Relaxed structures: Fm-3m Al(100) on R-3m NaRhO2(10-14)

5 cells of Al(100) on 2 of NaRhO2(10-14), with [031] along [20-2-1]; the film is strained by −1.1% and −1.4% in the plane and +1.6% along its normal. The learned potential PET-MAD placed the film on the substrate, for up to three pairs of terminations. DFT then relaxed up to 6 Å on each side of the interface, with the rest of the substrate held and the rest of the film rigid, and the same atoms of each slab alone.

The interface (Al30Na18O36Rh18), relaxed in r2SCAN+rVV10:
102
Lattice="0 6.1989 0 -6.2216 0 0 0 0 44.8" pbc="T T F"
O -4.672 1.681 7.288
O -1.561 1.681 7.288
Na -3.113 6.116 7.252
Na -0.003 6.116 7.252
Rh -3.118 2.977 7.416
Rh -0.007 2.977 7.416
O -4.673 4.363 7.505
O -1.562 4.363 7.505
O -3.113 3.203 9.403
O -0.002 3.203 9.403
Na -4.669 1.426 9.558
Na -1.558 1.426 9.558
Rh -4.669 4.56 9.562
Rh -1.559 4.56 9.562
O -3.114 5.905 9.687
O -0.003 5.905 9.687
O -4.667 4.761 11.639
O -1.556 4.761 11.639
Rh -3.112 6.125 11.748
Rh -0.001 6.125 11.748
Na -3.111 3.026 11.758
Na -0.001 3.026 11.758
O -4.666 1.29 11.874
O -1.555 1.29 11.874
O -3.111 0.134 13.798
O 0 0.134 13.798
Rh -4.666 1.493 13.934
Rh -1.555 1.493 13.934
Na -4.666 4.592 13.934
Na -1.555 4.592 13.934
O -3.111 2.852 14.069
O 0 2.852 14.069
O -4.666 1.695 15.993
O -1.555 1.695 15.993
Rh -3.111 3.054 16.129
Rh 0 3.054 16.129
Na -3.111 6.153 16.129
Na 0 6.153 16.129
O -4.666 4.413 16.265
O -1.555 4.413 16.265
O -3.111 3.256 18.189
O 0 3.256 18.189
Na -4.666 1.516 18.325
Na -1.555 1.516 18.325
Rh -4.666 4.615 18.325
Rh -1.555 4.615 18.325
O -3.111 5.974 18.461
O 0 5.974 18.461
O -4.666 4.816 20.374
O -1.555 4.816 20.374
Na -3.11 3.065 20.504
Na 0 3.066 20.5
Rh -3.11 6.158 20.533
Rh 0.001 6.159 20.532
O -4.665 1.31 20.706
O -1.556 1.31 20.706
O -6.221 0.112 22.579
O -3.11 0.114 22.586
Rh -4.663 1.502 22.73
Rh -1.556 1.502 22.731
Na -4.656 4.534 22.72
Na -1.563 4.533 22.723
O -6.22 2.827 22.754
O -3.11 2.823 22.767
Na -3.106 6.178 24.811
Na 0 6.161 24.783
O -4.663 1.72 24.929
O -1.554 1.719 24.931
Rh 0 3.13 25.103
Rh -3.11 3.115 25.214
O -4.668 4.526 25.161
O -1.554 4.523 25.18
Al -4.802 1.741 26.826
Al -1.335 1.695 26.822
Al -1.488 4.348 26.999
Al -4.791 4.455 26.975
Al -3.07 0.064 27.841
Al -6.102 3.164 29.114
Al -4.953 0.729 29.515
Al -2.335 1.996 29.486
Al -3.655 4.356 29.54
Al -1.063 5.62 29.461
Al -2.998 0.07 31.482
Al -0.541 1.328 31.471
Al -4.266 2.527 31.474
Al -1.733 3.811 31.462
Al -5.482 5.013 31.468
Al -4.871 0.69 33.506
Al -2.382 1.929 33.506
Al -6.115 3.169 33.506
Al -3.626 4.409 33.506
Al -1.138 5.649 33.506
Al -3.007 0.069 35.541
Al -0.518 1.308 35.541
Al -4.251 2.548 35.541
Al -1.762 3.788 35.541
Al -5.495 5.028 35.541
Al -4.873 0.688 37.589
Al -2.384 1.927 37.589
Al -6.117 3.167 37.589
Al -3.628 4.407 37.589
Al -1.14 5.647 37.589

The strained slab of Fm-3m Al(100) alone (Al30), relaxed in r2SCAN+rVV10:
30
Lattice="0 6.1989 0 -6.2216 0 0 0 0 24" pbc="T T F"
Al -3.001 0.059 7.049
Al -0.512 1.299 7.049
Al -4.245 2.539 7.049
Al -1.756 3.779 7.049
Al -5.489 5.018 7.049
Al -4.867 0.679 9.053
Al -2.378 1.919 9.053
Al -6.111 3.159 9.053
Al -3.623 4.399 9.053
Al -1.134 5.638 9.053
Al -3 0.059 11.036
Al -0.511 1.299 11.036
Al -4.245 2.539 11.036
Al -1.756 3.779 11.036
Al -5.489 5.019 11.036
Al -4.866 0.679 13.017
Al -2.378 1.919 13.017
Al -6.111 3.159 13.017
Al -3.622 4.399 13.017
Al -1.133 5.638 13.017
Al -3.003 0.059 15.052
Al -0.514 1.298 15.052
Al -4.247 2.538 15.052
Al -1.758 3.778 15.052
Al -5.491 5.018 15.052
Al -4.868 0.678 17.1
Al -2.38 1.917 17.1
Al -6.113 3.157 17.1
Al -3.624 4.397 17.1
Al -1.135 5.637 17.1
